Relaxed structures: amorphous C75H25 at 2.070 g/cm³

A learned potential made each cell by melting and quenching, and DFT then relaxed it at 0 K.

A cell of the glass, at a fixed density (90 C and 30 H atoms), relaxed in r2SCAN+rVV10:
120
Lattice="9.6241 0 0 0 9.6241 0 0 0 9.6241" pbc="T T T"
C 3.842 0 0.223
C 1.641 0.869 0.196
C 8.829 1.583 0.3
C 8.544 6.078 0.491
C 7.082 6.458 0.502
C 4.42 8.25 0.501
H 1.442 6.844 0.744
C 6.403 2.796 0.902
H 4.975 5.607 0.882
H 8.702 5.171 1.101
H 5.483 3.285 1.192
C 6.802 7.595 1.191
H 8.19 9.164 1.21
C 9.108 7.269 1.259
C 5.649 8.434 1.31
C 2.203 1.334 1.378
C 4.09 5.937 1.409
C 3.714 7.278 1.422
C 0.804 7.444 1.385
C 3.536 0.774 1.481
C 8.642 1.95 1.61
C 8.035 8.22 1.761
C 7.354 2.547 1.916
H 2.217 5.236 2.041
C 3.277 4.977 2.064
C 5.602 9.388 2.328
C 1.485 2.172 2.353
C 4.511 0.745 2.464
C 1.446 8.022 2.518
C 0.052 2.077 2.633
C 2.841 7.561 2.56
C 3.477 3.724 2.657
C 2.162 3.14 3.069
H 5.961 4.767 3.062
C 7.048 2.955 3.171
C 4.597 3.124 3.246
H 8.395 4.678 3.178
C 7.845 8.711 3.217
H 9.19 6.323 3.279
C 6.508 9.201 3.452
C 4.631 1.71 3.558
C 5.894 3.799 3.57
C 3.157 6.753 3.638
H 5.299 6.844 3.558
C 8.465 5.631 3.673
C 0.799 8.481 3.681
C 9.269 2.436 3.92
H 1.15 6.222 3.921
C 9.034 8.813 4.01
C 7.9 2.704 4.246
C 4.485 6.506 4.202
C 1.624 3.699 4.27
H 4.561 5.433 4.329
C 2.083 6.224 4.487
C 7.67 6.062 4.686
H 2.586 9.209 4.721
C 5.675 9.495 4.661
C 5.164 1.248 4.772
C 0.495 3.106 4.84
C 2.099 4.798 5.019
H 7.869 7.076 5.02
C 1.645 8.693 4.961
H 4.032 3.717 5.139
C 6.161 4.046 5.175
C 9.08 9.482 5.304
C 6.618 5.474 5.399
C 7.392 3.126 5.454
C 4.641 7.119 5.602
C 1.983 7.245 5.608
C 5.141 8.553 5.584
H 8.207 0.341 5.726
C 0.714 9.565 5.806
C 4.835 3.569 5.861
C 5.089 2.044 5.961
C 0.027 3.436 6.132
H 1.129 6.992 6.249
H 1.72 1.72 6.307
C 5.862 6.365 6.343
C 1.954 4.744 6.425
C 3.28 6.932 6.431
C 8.364 2.889 6.548
H 8.7 5.954 6.644
C 5.839 8.758 6.823
C 1.268 0.889 6.87
H 3.358 0.169 6.969
C 0.801 4.207 7.035
C 6.548 7.553 6.982
C 4.414 4.394 7.12
C 3.126 5.377 7.06
C 5.578 1.61 7.169
C 2.432 0.159 7.537
C 6.188 0.33 7.454
C 5.483 5.435 7.485
C 8.571 2.061 7.638
C 8.588 6.406 7.621
C 7.741 7.545 7.701
H 6.401 4.939 7.807
C 0.247 1.425 7.865
C 2.91 7.316 7.871
C 2.115 8.502 8.217
C 5.484 2.529 8.288
C 4.557 3.535 8.342
H 5.088 6.005 8.322
C 2.811 6.062 8.34
H 1.055 8.277 8.316
C 7.28 0.238 8.355
C 0.318 4.592 8.434
C 8.048 8.725 8.424
C 9.126 5.697 8.703
C 7.739 1.606 8.86
C 2.577 0.066 9.044
H 8.962 8.736 8.996
C 0.411 1.251 9.24
H 2.413 5.636 9.244
H 4.663 7.772 9.177
H 4.645 0.551 9.342
C 6.514 2.351 9.272
H 0.627 3.955 9.264
H 4.399 4.047 9.287
H 6.386 5.865 9.567

A cell of the glass, at a fixed density (90 C and 30 H atoms), relaxed in r2SCAN+rVV10:
120
Lattice="9.6241 0 0 0 9.6241 0 0 0 9.6241" pbc="T T T"
C 6.322 2.486 0.015
C 3.815 8.994 0.1
C 2.637 0.25 0.341
H 1.278 3.282 0.313
C 9.493 0.694 0.47
H 4.979 1.03 0.535
C 8.109 1.063 0.517
C 2.266 3.608 0.631
H 3.137 1.12 0.777
C 2.218 5.125 0.779
C 5.84 1.511 0.985
C 6.993 0.549 1.133
H 3.208 5.454 1.125
C 8.717 5.789 1.233
C 4.541 8.875 1.249
H 7.854 5.129 1.349
H 5.897 6.068 1.334
H 1.535 5.383 1.578
H 8.457 6.782 1.558
C 5.752 8.161 1.613
C 1.834 9.409 1.561
C 0.444 9.504 1.555
C 6.891 8.909 1.74
H 9.225 3.251 1.764
H 9.501 5.413 1.879
C 2.499 3.079 2.045
H 2.636 2.008 2.064
C 5.66 6.767 2.148
H 6.226 3.9 2.278
C 5.488 1.935 2.39
H 3.421 3.525 2.431
H 4.617 6.555 2.409
C 4.041 9.607 2.393
C 7.957 8.479 2.566
C 9.314 8.914 2.611
C 0.016 2.924 2.716
C 2.674 9.385 2.713
C 5.759 3.147 2.906
C 1.383 3.386 3.033
C 4.679 0.98 3.12
H 7.813 2.075 3.065
H 7.115 5.53 3.143
H 1.342 4.469 3.216
C 6.579 6.466 3.353
C 8.8 2.216 3.488
C 7.696 7.472 3.508
C 0.277 8.165 3.712
H 1.698 2.961 3.974
C 2.452 9.282 4.116
C 8.889 7.276 4.198
H 4.737 8.058 4.184
C 1.53 8.199 4.327
C 4.246 1.266 4.436
C 5.541 3.476 4.362
C 4.916 4.854 4.588
C 5.773 6.152 4.625
H 6.808 1.225 4.818
C 8.925 1.518 4.758
H 6.556 3.544 4.794
C 1.984 6.961 4.919
C 4.671 7.247 4.914
C 3.607 5.127 5.017
C 3.333 6.543 4.953
C 3.268 0.4 5.064
H 1.403 1.725 5.105
C 4.82 2.361 5.113
C 9.186 6.27 5.114
C 7.752 1.024 5.305
C 0.94 6.033 5.293
C 0.506 1.244 5.443
C 2.578 4.288 5.515
H 2.778 3.252 5.693
C 6.748 5.758 5.715
C 1.323 4.782 5.796
C 8.125 5.525 5.782
H 4.842 7.715 5.89
C 7.753 0.212 6.443
C 0.576 0.377 6.51
C 3.043 0.615 6.475
C 4.636 2.482 6.466
H 6.203 5.228 6.481
C 0.336 4.086 6.58
H 5.612 0.145 6.687
C 8.628 4.512 6.702
C 9.01 9.396 6.949
H 5.056 3.343 6.953
C 6.559 9.383 7.04
C 3.723 1.658 7.155
H 1.864 2.835 7.195
C 1.868 0.089 7.292
C 0.836 3.053 7.348
H 2.673 5.618 7.317
C 7.876 3.83 7.702
C 1.841 8.26 7.686
C 9.047 8.304 7.83
C 3.026 7.611 8.005
C 6.581 8.355 7.965
C 0.647 7.644 8.056
C 3.009 6.136 8.225
C 0.093 2.337 8.254
C 6.742 4.349 8.338
C 7.838 7.743 8.277
C 3.104 2.028 8.436
C 8.394 2.728 8.372
C 5.393 7.691 8.398
C 6.693 5.723 8.541
C 5.431 6.314 8.529
C 4.12 8.31 8.528
C 4.282 5.48 8.633
C 2.017 0.94 8.747
C 7.859 6.438 8.729
C 0.701 6.486 8.93
C 5.769 3.605 9.032
C 4.415 4.132 8.998
C 0.635 1.332 9.113
H 9.182 4.792 9.083
C 3.285 3.178 9.191
C 1.892 5.923 9.212
C 7.638 2.154 9.369
C 9.063 5.829 9.376

A cell of the glass, at a fixed density (90 C and 30 H atoms), relaxed in r2SCAN+rVV10:
120
Lattice="9.6241 0 0 0 9.6241 0 0 0 9.6241" pbc="T T T"
C 4.394 2.792 0.322
C 3.411 1.791 0.413
H 8.849 5.042 0.409
C 9.192 0.401 0.581
C 4.638 5.148 0.606
H 1.803 6.491 0.58
C 0.582 8.999 0.621
C 3.916 6.34 0.671
C 4.018 3.952 1.017
C 7.853 2.753 1.104
H 7.445 3.719 1.375
C 2.584 6.44 1.375
H 6.14 9.061 1.539
C 2.621 1.605 1.597
H 7.138 7.629 1.573
C 8.413 0.576 1.739
C 2.788 3.993 1.806
C 7.559 1.683 1.918
C 2.189 5.195 2.045
C 1.21 8.841 1.99
C 2.353 0.271 2.192
C 2.173 2.752 2.206
C 6.492 8.263 2.192
H 4.359 8.756 2.18
H 5.517 1.278 2.265
C 2.295 7.683 2.285
H 0.109 3.123 2.362
H 5.67 7.639 2.526
C 3.325 8.783 2.455
H 1.279 5.231 2.638
C 6.352 1.763 2.791
C 8.553 9.273 2.805
H 6.064 2.803 2.931
H 0.624 1.579 3.012
C 0.881 2.639 2.975
C 0.214 8.913 3.149
H 5.619 4.614 3.254
H 2.059 7.253 3.265
C 7.342 8.735 3.318
C 2.862 0.023 3.603
H 4.518 5.94 3.647
H 6.421 1.289 3.764
H 3.618 0.749 3.868
C 5.35 5.336 4.027
C 0.897 3.248 4.314
C 6.459 6.247 4.405
C 0.646 8.952 4.51
H 8.044 1.018 4.571
C 8.296 4.568 4.6
C 7.852 5.919 4.606
C 7.148 8.361 4.578
C 0.161 4.33 4.71
C 1.98 9.239 4.743
C 6.057 7.483 4.874
C 7.389 3.609 5.059
H 1.602 1.574 5.176
H 7.87 2.675 5.213
C 4.951 4.614 5.323
H 5.682 0.107 5.404
C 1.746 2.62 5.365
C 3.461 4.28 5.409
C 8.663 6.746 5.422
C 8.576 0.922 5.507
H 9.353 1.69 5.511
C 3.192 2.915 5.482
C 6.003 3.519 5.461
C 0.952 5.221 5.535
C 4.902 7.846 5.619
C 8.158 8.15 5.609
C 9.253 9.172 5.645
C 2.426 5.267 5.731
C 4.752 9.274 5.726
C 4.161 1.968 5.928
C 2.387 0.063 6.06
C 3.788 0.555 6.055
C 5.574 2.337 6.055
C 0.191 6.276 6.074
H 1.293 2.823 6.347
C 4.303 6.765 6.28
C 5.141 5.559 6.513
C 2.913 6.469 6.513
H 7.603 8.175 6.547
C 7.75 1.088 6.743
H 6.191 5.807 6.668
C 6.531 1.618 6.975
C 1.515 0.232 7.124
C 0.115 9.244 7.115
H 4.768 5.029 7.39
C 0.672 6.647 7.431
H 7.998 3.622 7.486
C 2.112 6.991 7.484
C 8.501 0.4 7.85
C 0.081 7.915 8.003
C 1.888 1.072 8.226
H 2.399 4.601 8.228
C 5.866 1.575 8.32
C 0.411 5.376 8.337
C 7.631 8.834 8.398
C 8.35 7.656 8.456
H 1.128 1.751 8.596
C 7.868 3.792 8.557
C 1.384 4.502 8.595
C 2.261 7.881 8.616
C 5.402 0.272 8.69
C 6.273 8.772 8.694
C 7.855 6.402 8.813
C 4.039 9.621 8.805
C 3.072 1.039 8.853
C 8.667 5.144 8.948
C 5.509 2.755 9.009
C 6.371 3.909 8.976
C 3.546 8.35 9.042
C 8.776 1.247 9.086
C 5.766 7.513 9.145
C 1.019 8.263 9.121
H 1.166 3.639 9.217
C 6.531 6.346 9.21
C 8.34 2.556 9.407
C 5.885 5.098 9.518
C 4.415 7.392 9.519

A cell of the glass, at a fixed density (90 C and 30 H atoms), relaxed in r2SCAN+rVV10:
120
Lattice="9.6241 0 0 0 9.6241 0 0 0 9.6241" pbc="T T T"
C 5.114 1.259 0.023
C 4.316 0.129 0.248
C 8.812 4.577 0.192
C 6.925 6.133 0.259
C 9.032 8.594 0.357
C 6.937 2.604 0.789
C 4.186 5.167 0.805
H 8.063 8.387 0.799
C 1.843 8.605 0.799
H 5.184 4.801 0.855
C 6.08 1.51 0.991
C 9.196 3.522 1.059
C 1.908 4.335 1.08
C 0.505 8.202 1.062
H 3.645 3.149 1.276
H 4.141 6.128 1.345
C 8.177 2.639 1.48
C 6.442 6.391 1.497
C 0.892 3.49 1.611
C 3.347 4.175 1.564
C 4.097 9.315 1.551
H 6.16 7.418 1.717
C 2.792 8.896 1.828
H 0.337 7.577 1.918
C 6.262 0.594 2.095
H 6.438 4.394 2.13
C 8.459 1.628 2.419
C 5.117 9.399 2.516
C 1.172 2.516 2.631
C 6.258 5.362 2.606
C 7.442 0.697 2.779
C 0.151 1.57 2.937
C 3.777 4.303 3.076
H 8.336 8.092 3.178
C 2.514 8.826 3.181
H 5.373 2.187 3.381
C 4.963 5.044 3.503
C 2.238 2.479 3.573
C 8.995 7.374 3.643
H 7.542 0.083 3.659
C 7.331 5.444 3.672
C 8.682 6.054 3.746
C 4.865 8.639 3.69
C 1.178 9.011 3.685
C 0.327 0.42 3.758
C 3.211 3.401 3.981
C 3.53 8.319 4.021
H 9.237 3.251 4.092
C 0.66 7.746 4.068
H 2.143 1.641 4.246
H 9.069 0.162 4.323
H 5.676 8.316 4.339
C 5.756 2.217 4.384
C 7.474 4.213 4.493
C 9.544 5.243 4.498
H 3.528 6.324 4.567
C 1.556 6.903 4.651
C 6.663 3.069 4.837
C 8.894 4.003 4.834
C 5.315 5.061 4.851
C 2.993 7.203 4.929
C 6.72 5.463 5.058
C 1.08 5.674 5.098
C 5.148 1.477 5.503
C 3.494 3.303 5.56
H 8.776 8.335 5.934
H 2.284 9.099 5.908
C 4.655 4.336 6.029
C 4.019 1.98 6.056
C 0.979 2.849 6.103
C 9.196 3.284 6.088
C 2.077 3.705 6.101
C 7.741 8.572 6.132
C 7.349 0.272 6.203
C 5.922 0.481 6.227
H 2.116 1.081 6.246
C 1.808 5.107 6.181
C 1.127 1.474 6.305
C 6.806 3.107 6.302
H 8.355 6.011 6.285
C 7.271 6.111 6.312
C 3.142 7.254 6.461
C 6.901 7.535 6.533
H 0.496 7.246 6.584
C 8.154 2.62 6.661
H 4.135 5.056 6.659
H 4.177 7.056 6.68
C 2.681 8.675 6.823
C 0.145 0.766 6.908
C 5.763 3.679 6.946
C 8.33 1.192 7.021
C 5.208 9.177 6.991
H 6.938 5.512 7.167
C 2.232 6.161 7.2
C 5.776 7.932 7.25
C 3.813 1.528 7.479
C 1 7.043 7.53
C 3.822 9.565 7.469
H 2.859 1.887 7.886
C 1.571 8.455 7.871
C 0.417 9.378 7.858
H 5.313 7.272 7.966
H 8.6 6.725 8.216
C 5.638 3.235 8.38
H 4.756 5.721 8.403
C 9.616 6.413 8.386
C 8.013 0.739 8.459
C 4.897 2.048 8.503
H 7.001 0.371 8.607
C 2.644 5.581 8.582
C 9.052 9.366 8.801
C 3.556 9.227 8.88
C 3.902 5.476 9.018
H 8.164 1.607 9.089
C 2.322 8.666 9.132
H 7.021 6.984 9.217
C 0.241 5.391 9.253
C 6.616 3.574 9.407
C 7.436 4.77 9.515
C 1.619 5.098 9.551

A cell of the glass, at a fixed density (90 C and 30 H atoms), relaxed in r2SCAN+rVV10:
120
Lattice="9.6241 0 0 0 9.6241 0 0 0 9.6241" pbc="T T T"
C 0.026 3.542 0.184
H 0.971 9.6 0.23
C 4.247 4.512 0.264
H 2.935 2.834 0.418
C 5.953 2.283 0.452
H 6.667 1.496 0.64
H 8.701 1.655 0.583
C 0.939 4.57 0.584
H 6.404 8.139 0.602
C 3.288 8.819 0.798
C 9.409 2.371 0.94
C 2.938 7.497 0.98
C 6.237 3.51 1.071
C 5.373 4.634 1.094
C 8.891 8.411 1.305
H 4.066 0.958 1.426
H 7.158 3.576 1.643
H 0.682 6.851 1.609
H 7.212 9.561 1.636
H 7.897 5.928 1.665
C 5.72 5.87 1.777
C 1.531 4.324 1.869
C 0.429 7.854 1.942
C 3.748 0.049 1.971
C 6.979 6.397 2.007
C 0.326 2.2 2.163
C 7.866 8.923 2.242
H 2.188 5.078 2.293
C 3.279 7.072 2.341
H 4.848 2.645 2.405
C 4.746 6.755 2.543
C 1.185 3.223 2.639
C 6.907 7.745 2.56
C 5.563 8.028 2.718
C 5.047 9.334 2.706
C 2.7 0.715 2.873
C 1.294 8.394 2.913
C 1.391 0.216 3.091
C 5.722 0.831 3.175
C 0.071 1.137 3.236
C 4.847 2.06 3.329
C 8.314 0.283 3.368
C 2.541 7.549 3.415
H 4.787 6.271 3.535
C 7.067 1.141 3.593
C 3.379 1.768 3.57
C 7.097 2.443 4.082
C 1.367 3.052 4.149
C 8.33 3.144 4.173
H 8.491 9.33 4.291
C 0.001 2.23 4.409
C 5.643 2.863 4.437
C 8.429 4.517 4.394
H 2.191 4.998 4.417
C 2.749 2.485 4.529
C 0.098 5.134 4.542
C 1.341 4.41 4.771
C 7.463 5.534 4.806
C 3.084 7.431 4.787
C 5.281 4.331 4.883
C 0.004 6.417 4.94
H 1.94 0.413 5.141
C 6.109 5.491 5.064
H 5.796 7.62 5.11
H 0.872 7.002 5.175
H 4.886 1.026 5.438
C 8.292 6.633 5.389
H 0.637 8.896 5.437
C 4.116 4.282 5.647
C 5.071 2.077 5.687
C 3.611 2.835 5.756
C 5.596 6.784 5.795
C 9.421 1.901 5.85
H 1.454 4.317 5.859
C 4.028 6.73 5.944
C 1.36 9.549 5.934
C 3.108 7.914 6.057
H 7.058 0.21 6.456
C 8.52 2.625 6.513
C 3.67 5.345 6.474
C 8.034 7.141 6.638
C 0.653 0.991 6.714
H 0.551 7.42 6.823
C 2.36 8.832 6.801
C 6.06 2.121 6.888
C 7.204 3.091 6.896
H 6.944 4.138 6.895
C 2.82 2.589 7.021
C 6.548 7.046 7.08
H 8.36 5.094 7.151
C 6.74 0.778 7.345
C 1.717 1.87 7.394
C 9.365 7.297 7.532
H 5.48 2.479 7.732
H 6.489 6.121 7.686
C 3.372 4.855 7.789
C 9.411 0.354 7.887
C 8.214 2.617 7.948
C 3.288 3.481 8.028
C 8.954 4.941 8.032
C 5.726 9.566 8.08
C 8.087 1.139 8.219
C 6.048 8.065 8.17
C 2.311 9.12 8.196
H 1.453 2.058 8.431
C 0.122 6.031 8.398
C 9.344 8.505 8.4
C 8.933 3.703 8.622
H 5.149 7.589 8.583
C 4.657 0.535 8.78
C 0.913 9.314 8.81
C 3.462 5.472 9.149
C 3.391 9.376 9.092
H 7.795 0.861 9.215
C 7.014 8.156 9.344
C 4.792 1.914 9.395
C 3.781 3.097 9.376
C 1.128 5.808 9.398
C 2.528 6.481 9.574
C 8.38 8.306 9.555
